Relaxed point defects in Sn4Ge3TiO12 (R-3)

Each is one defect in a periodic cell, named by the atoms that it adds and removes. Nearby atoms may have rearranged, and its site needn't be the most stable one. Unless it was free, the lattice is the bulk crystal's, which may come from another functional.

One Ti vacancy (Ge12O48Sn16Ti3), relaxed in r2SCAN:
79
Lattice="4.9748 8.6167 0 4.9748 -8.6167 0 0 11.4889 -14.583" pbc="T T T"
Ge 7.524 10.107 -14.572
Ge 2.516 12.949 -14.581
Ge 7.524 12.955 -14.576
Ge 5.016 17.296 -14.574
Ti 5.018 14.4 -14.548
O 6.608 5.655 -13.558
O 1.631 8.778 -13.56
O 1.831 11.523 -13.552
O 6.816 11.531 -13.552
O 4.128 4.457 -13.545
O 4.353 7.168 -13.519
O 6.64 8.818 -13.513
O 4.065 9.971 -13.521
O 9.107 9.992 -13.541
O 4.071 13.064 -13.506
O 6.65 14.248 -13.505
O 4.338 15.891 -13.5
Sn 5.03 2.92 -12.387
Sn 2.552 7.218 -12.372
Sn 7.502 7.235 -12.368
Sn 5.002 11.507 -12.37
Sn 7.909 10.218 -9.469
Sn 4.991 14.324 -9.515
O 5.189 1.114 -8.791
O 6.331 3.875 -8.705
O 3.421 3.436 -8.511
O 2.983 5.892 -8.447
O 5.693 6.927 -8.391
O 8.149 8.311 -8.385
O 3.177 8.65 -8.448
O 3.587 11.554 -8.44
Sn 6.952 1.702 -8.27
Sn 4.82 5.026 -8.284
O 8.218 5.667 -8.314
O 0.727 7.231 -8.264
O 5.831 10.026 -8.336
O 5.843 12.808 -8.282
Ti 4.959 8.576 -7.536
Ge 2.331 7.245 -7.355
Ge 4.696 -0.036 -7.33
Ge 7.627 4.229 -7.322
Ge 7.371 7.017 -7.342
Ge 5.089 11.42 -7.297
Ge 2.4 4.352 -7.237
O 6.474 0.091 -6.485
O 6.845 2.725 -6.495
O 4.095 4.619 -6.41
O 6.642 5.533 -6.405
O 4.055 1.282 -6.328
O 3.856 7.437 -6.3
O 6.414 8.206 -6.276
O 4.371 10.026 -6.296
O 3.937 -1.417 -6.229
O 1.658 2.988 -6.247
O 9.107 4.113 -6.225
O 1.717 5.81 -6.233
Sn 2.456 1.219 -5.151
Sn 4.921 -2.889 -5.078
Sn 7.587 1.375 -5.077
Sn 4.875 6.018 -5.076
Sn 5.039 0.048 -2.189
Sn 2.537 4.324 -2.186
Sn 7.48 4.351 -2.184
Sn 5.014 8.658 -2.19
O 5.702 -4.326 -1.074
O 3.39 -2.682 -1.076
O 5.971 -1.502 -1.067
O 5.97 1.592 -1.058
O 3.399 2.748 -1.058
O 5.682 4.397 -1.057
O 3.224 0.035 -1.022
O 8.209 0.041 -1.025
O 0.936 1.578 -1.033
O 8.408 2.789 -1.02
O 3.429 5.908 -1.011
O 5.909 7.111 -1.036
Ge 5.024 -5.729 0
Ti 5.022 -2.835 -0.006
Ge 2.513 -1.392 -0.006
